Relaxed crystal structures

Zn2HfO4 (C2/m), relaxed in r2SCANh:
{"group": "C2/m", "cell": {"a": 11.033, "b": 3.245, "c": 5.194, "beta": 107.4}, "sites": [["Zn", "4i", 0.3346, 0, 0.4077], ["Hf", "2a", 0, 0, 0], ["O", "4i", 0.145, 0, 0.3666], ["O", "4i", 0.4158, 0, 0.136]]}

Zn16Hf7TiO32 (C2/m), relaxed in r2SCANh:
{"group": "C2/m", "cell": {"a": 10.375, "b": 12.889, "c": 10.986, "beta": 107.64}, "sites": [["Zn", "4i", 0.203, 0, 0.3334], ["Zn", "4i", 0.3015, 0, 0.6711], ["Zn", "8j", 0.2006, 0.3761, 0.8359], ["Zn", "8j", 0.204, 0.2502, 0.3332], ["Zn", "8j", 0.2058, 0.1232, 0.8377], ["Hf", "2a", 0, 0, 0], ["Hf", "4g", 0, 0.2533, 0], ["Hf", "4h", 0, 0.1246, 0.5], ["Hf", "4h", 0, 0.3749, 0.5], ["Ti", "2b", 0, 0.5, 0], ["O", "4i", 0.0676, 0, 0.4147], ["O", "4i", 0.184, 0, 0.1438], ["O", "4i", 0.3246, 0, 0.8622], ["O", "4i", 0.4329, 0, 0.5853], ["O", "8j", 0.064, 0.3822, 0.9167], ["O", "8j", 0.0662, 0.1265, 0.9142], ["O", "8j", 0.0687, 0.2498, 0.4154], ["O", "8j", 0.183, 0.375, 0.6464], ["O", "8j", 0.184, 0.1237, 0.647], ["O", "8j", 0.1852, 0.2495, 0.1428]]}

Zn16Hf7OsO32 (C2/m), relaxed in r2SCANh:
{"group": "C2/m", "cell": {"a": 10.371, "b": 12.938, "c": 11.014, "beta": 107.81}, "sites": [["Zn", "4i", 0.2026, 0, 0.3339], ["Zn", "4i", 0.3002, 0, 0.6685], ["Zn", "8j", 0.2009, 0.3769, 0.8344], ["Zn", "8j", 0.2035, 0.2503, 0.3334], ["Zn", "8j", 0.2062, 0.1248, 0.838], ["Hf", "2a", 0, 0, 0], ["Hf", "4g", 0, 0.2517, 0], ["Hf", "4h", 0, 0.1247, 0.5], ["Hf", "4h", 0, 0.3749, 0.5], ["Os", "2b", 0, 0.5, 0], ["O", "4i", 0.0683, 0, 0.4162], ["O", "4i", 0.1835, 0, 0.1453], ["O", "4i", 0.325, 0, 0.8614], ["O", "4i", 0.4338, 0, 0.5856], ["O", "8j", 0.0657, 0.3768, 0.9158], ["O", "8j", 0.0676, 0.1252, 0.9152], ["O", "8j", 0.0687, 0.2496, 0.4161], ["O", "8j", 0.1842, 0.1234, 0.6479], ["O", "8j", 0.1838, 0.375, 0.6452], ["O", "8j", 0.1849, 0.2488, 0.1443]]}

HoZn16Hf7O32 (C2/m), relaxed in r2SCANh:
{"group": "C2/m", "cell": {"a": 10.387, "b": 13.066, "c": 11.072, "beta": 107.32}, "sites": [["Ho", "2a", 0, 0, 0], ["Zn", "4i", 0.2064, 0, 0.3365], ["Zn", "4i", 0.2964, 0, 0.6651], ["Zn", "8j", 0.2029, 0.2502, 0.3349], ["Zn", "8j", 0.2035, 0.3737, 0.8342], ["Zn", "8j", 0.2057, 0.1257, 0.834], ["Hf", "2b", 0, 0.5, 0], ["Hf", "4g", 0, 0.2507, 0], ["Hf", "4h", 0, 0.1251, 0.5], ["Hf", "4h", 0, 0.3749, 0.5], ["O", "4i", 0.0697, 0, 0.4174], ["O", "4i", 0.1932, 0, 0.1543], ["O", "4i", 0.3163, 0, 0.8531], ["O", "4i", 0.4322, 0, 0.5836], ["O", "8j", 0.0675, 0.2498, 0.4164], ["O", "8j", 0.0693, 0.3771, 0.9168], ["O", "8j", 0.0728, 0.1355, 0.9148], ["O", "8j", 0.1824, 0.2499, 0.1486], ["O", "8j", 0.1831, 0.3736, 0.6429], ["O", "8j", 0.1837, 0.1248, 0.644]]}

Zn16Hf7NbO32 (C2/m), relaxed in r2SCAN:
{"group": "C2/m", "cell": {"a": 10.401, "b": 12.985, "c": 11.036, "beta": 107.77}, "sites": [["Zn", "4i", 0.2019, 0, 0.3336], ["Zn", "4i", 0.2984, 0, 0.6661], ["Zn", "8j", 0.2021, 0.2502, 0.3334], ["Zn", "8j", 0.2016, 0.3757, 0.8335], ["Zn", "8j", 0.2033, 0.1253, 0.8354], ["Hf", "2a", 0, 0, 0], ["Hf", "4g", 0, 0.2512, 0], ["Hf", "4h", 0, 0.1249, 0.5], ["Hf", "4h", 0, 0.3749, 0.5], ["Nb", "2b", 0, 0.5, 0], ["O", "4i", 0.067, 0, 0.4153], ["O", "4i", 0.1844, 0, 0.1453], ["O", "4i", 0.3218, 0, 0.8595], ["O", "4i", 0.4348, 0, 0.5864], ["O", "8j", 0.066, 0.3737, 0.9138], ["O", "8j", 0.0673, 0.1245, 0.915], ["O", "8j", 0.0668, 0.2497, 0.415], ["O", "8j", 0.1846, 0.124, 0.6462], ["O", "8j", 0.1846, 0.2497, 0.1449], ["O", "8j", 0.1846, 0.3749, 0.644]]}

Zn16Hf7RuO32 (C2/m), relaxed in r2SCANh:
{"group": "C2/m", "cell": {"a": 10.369, "b": 12.926, "c": 11.007, "beta": 107.83}, "sites": [["Zn", "4i", 0.2026, 0, 0.3339], ["Zn", "4i", 0.3008, 0, 0.6692], ["Zn", "8j", 0.2006, 0.377, 0.8348], ["Zn", "8j", 0.2036, 0.2503, 0.3334], ["Zn", "8j", 0.2067, 0.1245, 0.8386], ["Hf", "2a", 0, 0, 0], ["Hf", "4g", 0, 0.2521, 0], ["Hf", "4h", 0, 0.1247, 0.5], ["Hf", "4h", 0, 0.3748, 0.5], ["Ru", "2b", 0, 0.5, 0], ["O", "4i", 0.0683, 0, 0.4161], ["O", "4i", 0.1835, 0, 0.1452], ["O", "4i", 0.3259, 0, 0.8622], ["O", "4i", 0.4338, 0, 0.5857], ["O", "8j", 0.0651, 0.3778, 0.9158], ["O", "8j", 0.0675, 0.1254, 0.9151], ["O", "8j", 0.0689, 0.2496, 0.4161], ["O", "8j", 0.1843, 0.1233, 0.6482], ["O", "8j", 0.1836, 0.375, 0.6455], ["O", "8j", 0.1851, 0.2487, 0.144]]}

YZn16Hf7O32 (C2/m), relaxed in r2SCANh:
{"group": "C2/m", "cell": {"a": 10.381, "b": 13.076, "c": 11.09, "beta": 107.27}, "sites": [["Y", "2a", 0, 0, 0], ["Zn", "4i", 0.207, 0, 0.337], ["Zn", "4i", 0.2962, 0, 0.6649], ["Zn", "8j", 0.203, 0.2502, 0.3351], ["Zn", "8j", 0.2035, 0.3736, 0.8341], ["Zn", "8j", 0.206, 0.1258, 0.8339], ["Hf", "2b", 0, 0.5, 0], ["Hf", "4g", 0, 0.2511, 0], ["Hf", "4h", 0, 0.125, 0.5], ["Hf", "4h", 0, 0.3748, 0.5], ["O", "4i", 0.0701, 0, 0.4179], ["O", "4i", 0.1939, 0, 0.1551], ["O", "4i", 0.3164, 0, 0.8528], ["O", "4i", 0.4318, 0, 0.5831], ["O", "8j", 0.0679, 0.2497, 0.4168], ["O", "8j", 0.0697, 0.3773, 0.9172], ["O", "8j", 0.0734, 0.1365, 0.9148], ["O", "8j", 0.182, 0.2499, 0.1489], ["O", "8j", 0.1828, 0.3734, 0.6429], ["O", "8j", 0.1836, 0.1247, 0.6442]]}

Zn16Hf7ZrO32 (C2/m), relaxed in r2SCANh:
{"group": "C2/m", "cell": {"a": 10.385, "b": 12.993, "c": 11.038, "beta": 107.34}, "sites": [["Zn", "4i", 0.2043, 0, 0.3348], ["Zn", "4i", 0.2952, 0, 0.6646], ["Zn", "8j", 0.2039, 0.1252, 0.8345], ["Zn", "8j", 0.2041, 0.2499, 0.3348], ["Zn", "8j", 0.2045, 0.3749, 0.8348], ["Hf", "2a", 0, 0, 0], ["Hf", "4g", 0, 0.2497, 0], ["Hf", "4h", 0, 0.125, 0.5], ["Hf", "4h", 0, 0.375, 0.5], ["Zr", "2b", 0, 0.5, 0], ["O", "4i", 0.0683, 0, 0.4161], ["O", "4i", 0.1832, 0, 0.1453], ["O", "4i", 0.3159, 0, 0.854], ["O", "4i", 0.4316, 0, 0.5839], ["O", "8j", 0.0684, 0.1247, 0.9161], ["O", "8j", 0.0682, 0.25, 0.416], ["O", "8j", 0.0686, 0.3739, 0.9159], ["O", "8j", 0.183, 0.1252, 0.645], ["O", "8j", 0.1829, 0.25, 0.1454], ["O", "8j", 0.183, 0.375, 0.6451]]}

Zn16Hf7VO32 (C2/m), relaxed in r2SCANh:
{"group": "C2/m", "cell": {"a": 10.355, "b": 12.888, "c": 10.986, "beta": 107.91}, "sites": [["Zn", "4i", 0.2019, 0, 0.3324], ["Zn", "4i", 0.303, 0, 0.6719], ["Zn", "8j", 0.1987, 0.3767, 0.8353], ["Zn", "8j", 0.2034, 0.2503, 0.3325], ["Zn", "8j", 0.2072, 0.1233, 0.8394], ["Hf", "2a", 0, 0, 0], ["Hf", "4g", 0, 0.2537, 0], ["Hf", "4h", 0, 0.1245, 0.5], ["Hf", "4h", 0, 0.3748, 0.5], ["V", "2b", 0, 0.5, 0], ["O", "4i", 0.0679, 0, 0.4152], ["O", "4i", 0.1846, 0, 0.1442], ["O", "4i", 0.3304, 0, 0.8664], ["O", "4i", 0.4344, 0, 0.5864], ["O", "8j", 0.0633, 0.3815, 0.9167], ["O", "8j", 0.0667, 0.126, 0.9142], ["O", "8j", 0.0689, 0.2495, 0.4158], ["O", "8j", 0.1836, 0.3749, 0.646], ["O", "8j", 0.1849, 0.1227, 0.6487], ["O", "8j", 0.1859, 0.2489, 0.143]]}
